Relaxed structures: P-3m1 HfSe2(0001) on Pbca ZnSb(001)

4 cells of HfSe2(0001) on 1 of ZnSb(001), with [1-100] along [100]; the film is strained by +2.4% and −4.8% in the plane and +1.5% along its normal. The learned potential PET-MAD placed the film on the substrate, for up to three pairs of terminations. DFT then relaxed up to 6 Å on each side of the interface, with the rest of the substrate held and the rest of the film rigid, and the same atoms of each slab alone.

The interface (16 Hf, 24 Sb, 32 Se and 24 Zn atoms), relaxed in r2SCAN+rVV10:
96
Lattice="6.194 0 0 0 7.6915 0 0 0 60.48" pbc="T T F"
Sb 5.323 0.52 6.638
Sb 3.958 4.362 6.634
Zn 5.973 2.819 7.599
Zn 3.3 6.662 7.577
Sb 2.211 3.234 8.543
Sb 0.875 7.08 8.544
Zn 3.727 1.141 8.808
Zn 5.531 5.002 8.811
Zn 2.79 4.704 10.65
Zn 0.305 0.861 10.651
Sb 5.266 3.227 10.809
Sb 4.025 7.071 10.808
Sb 2.216 0.639 12.573
Sb 0.881 4.485 12.573
Zn 3.338 3.038 12.712
Zn 5.953 6.884 12.712
Zn 0.241 3.038 14.712
Zn 2.856 6.884 14.712
Sb 5.313 0.639 14.85
Sb 3.978 4.485 14.85
Sb 2.216 3.206 16.622
Sb 0.881 7.052 16.622
Zn 3.338 0.808 16.76
Zn 5.953 4.654 16.76
Zn 0.241 0.808 18.761
Zn 2.856 4.654 18.761
Sb 5.313 3.206 18.899
Sb 3.978 7.052 18.899
Sb 2.216 0.639 20.671
Sb 0.881 4.485 20.671
Zn 3.338 3.038 20.809
Zn 5.953 6.884 20.809
Zn 0.241 3.038 22.809
Zn 2.856 6.884 22.809
Sb 5.313 0.639 22.948
Sb 3.978 4.485 22.948
Sb 2.188 3.195 24.692
Sb 0.907 7.038 24.69
Zn 3.395 0.824 24.881
Zn 5.891 4.668 24.883
Zn 0.657 1.103 26.726
Zn 2.434 4.952 26.73
Sb 5.304 3.194 26.967
Sb 3.981 7.04 26.965
Zn 2.91 2.846 28.049
Zn 0.179 6.689 28.048
Sb 2.264 0.503 28.872
Sb 0.821 4.347 28.881
Se 4.652 0.29 31.917
Se 1.561 2.214 31.95
Se 4.651 4.137 31.909
Se 1.567 6.064 31.948
Hf 2.555 0.29 33.537
Hf 5.65 2.216 33.503
Hf 2.55 4.136 33.518
Hf 5.65 6.057 33.501
Se 0.435 0.291 35.081
Se 3.547 2.218 35.09
Se 0.437 4.139 35.079
Se 3.548 6.058 35.091
Se 4.535 0.294 38.145
Se 1.438 2.217 38.145
Se 4.535 4.139 38.145
Se 1.438 6.062 38.145
Hf 2.439 0.296 39.723
Hf 5.536 2.219 39.723
Hf 2.439 4.142 39.723
Hf 5.536 6.064 39.723
Se 0.337 0.295 41.3
Se 3.434 2.218 41.3
Se 0.337 4.141 41.3
Se 3.434 6.064 41.3
Se 4.535 0.294 44.427
Se 1.438 2.217 44.427
Se 4.535 4.139 44.427
Se 1.438 6.062 44.427
Hf 2.439 0.296 46.005
Hf 5.536 2.219 46.005
Hf 2.439 4.142 46.005
Hf 5.536 6.064 46.005
Se 0.337 0.295 47.582
Se 3.434 2.218 47.582
Se 0.337 4.141 47.582
Se 3.434 6.064 47.582
Se 4.423 0.297 50.663
Se 1.326 2.22 50.663
Se 4.423 4.143 50.663
Se 1.326 6.065 50.663
Hf 2.317 0.291 52.232
Hf 5.414 2.214 52.232
Hf 2.317 4.137 52.232
Hf 5.414 6.06 52.232
Se 0.208 0.298 53.804
Se 3.305 2.221 53.804
Se 0.208 4.144 53.804
Se 3.305 6.067 53.804

The strained slab of P-3m1 HfSe2(0001) alone (16 Hf and 32 Se atoms), relaxed in r2SCAN+rVV10:
48
Lattice="6.194 0 0 0 7.6915 0 0 0 35.84" pbc="T T F"
Se 4.659 0.308 6.96
Se 1.562 2.231 6.96
Se 4.659 4.154 6.96
Se 1.562 6.077 6.959
Hf 2.553 0.307 8.537
Hf 5.65 2.229 8.537
Hf 2.553 4.153 8.537
Hf 5.65 6.075 8.536
Se 0.449 0.308 10.113
Se 3.546 2.231 10.113
Se 0.449 4.154 10.113
Se 3.546 6.077 10.113
Se 4.486 0.302 13.235
Se 1.389 2.225 13.235
Se 4.486 4.148 13.235
Se 1.389 6.071 13.235
Hf 2.39 0.304 14.813
Hf 5.487 2.227 14.813
Hf 2.39 4.15 14.813
Hf 5.487 6.073 14.813
Se 0.288 0.304 16.391
Se 3.385 2.227 16.391
Se 0.288 4.15 16.391
Se 3.385 6.073 16.391
Se 4.486 0.302 19.518
Se 1.389 2.225 19.518
Se 4.486 4.148 19.518
Se 1.389 6.071 19.518
Hf 2.39 0.304 21.096
Hf 5.487 2.227 21.096
Hf 2.39 4.15 21.096
Hf 5.487 6.073 21.096
Se 0.288 0.304 22.673
Se 3.385 2.227 22.673
Se 0.288 4.15 22.673
Se 3.385 6.073 22.673
Se 4.374 0.305 25.753
Se 1.277 2.228 25.753
Se 4.374 4.151 25.753
Se 1.277 6.074 25.753
Hf 2.268 0.3 27.322
Hf 5.365 2.223 27.322
Hf 2.268 4.146 27.322
Hf 5.365 6.069 27.322
Se 0.159 0.307 28.894
Se 3.256 2.23 28.894
Se 0.159 4.153 28.894
Se 3.256 6.075 28.894
